Relaxed surfaces of RbNa4Ti4Hf3Te14 (P-3m1)

Miller indices refer to the conventional cell with roughly a = 4.1 Å, c = 53.0 Å. A slab's termination, or an adsorbate's site, needn't be the most stable one. Unless it was free, the lattice is the bulk crystal's, which may come from another functional.

A (0001) slab (6 Hf, 8 Na, 2 Rb, 28 Te and 8 Ti atoms), relaxed in r2SCAN with the first 46 atoms held:
52
Lattice="4.0673 0 0 -2.0336 3.5224 0 0 0 118.4904" pbc="T T F"
Na 0 2.348 13.602
Te 2.034 1.174 15.698
Ti 0 0 17.318
Te 0 2.348 18.925
Na 2.034 1.174 21.097
Te 0 0 23.24
Ti 0 2.348 24.855
Te 2.034 1.174 26.454
Rb 0 0 29.159
Te 0 2.348 31.865
Ti 2.034 1.174 33.463
Te 0 0 35.078
Na 0 2.348 37.221
Te 2.034 1.174 39.394
Ti 0 0 41.001
Te 0 2.348 42.62
Na 2.034 1.174 44.717
Te 0 0 46.925
Hf 0 2.348 48.694
Te 2.034 1.174 50.368
Te 0 2.348 54.006
Hf 0 0 55.716
Te 2.034 1.174 57.426
Te 0 2.348 61.064
Hf 2.034 1.174 62.738
Te 0 0 64.507
Na 0 2.348 66.716
Te 2.034 1.174 68.812
Ti 0 0 70.432
Te 0 2.348 72.038
Na 2.034 1.174 74.211
Te 0 0 76.354
Ti 0 2.348 77.969
Te 2.034 1.174 79.568
Rb 0 0 82.273
Te 0 2.348 84.979
Ti 2.034 1.174 86.577
Te 0 0 88.192
Na 0 2.348 90.335
Te 2.034 1.174 92.508
Ti 0 0 94.115
Te 0 2.348 95.734
Na 2.034 1.174 97.831
Te 0 0 100.039
Hf 0 2.348 101.808
Te 2.034 1.174 103.482
Te 0 2.348 7.939
Hf 2.034 1.174 9.614
Te 0 0 11.378
Te 0 2.348 107.121
Hf 0 0 108.834
Te 2.034 1.174 110.541
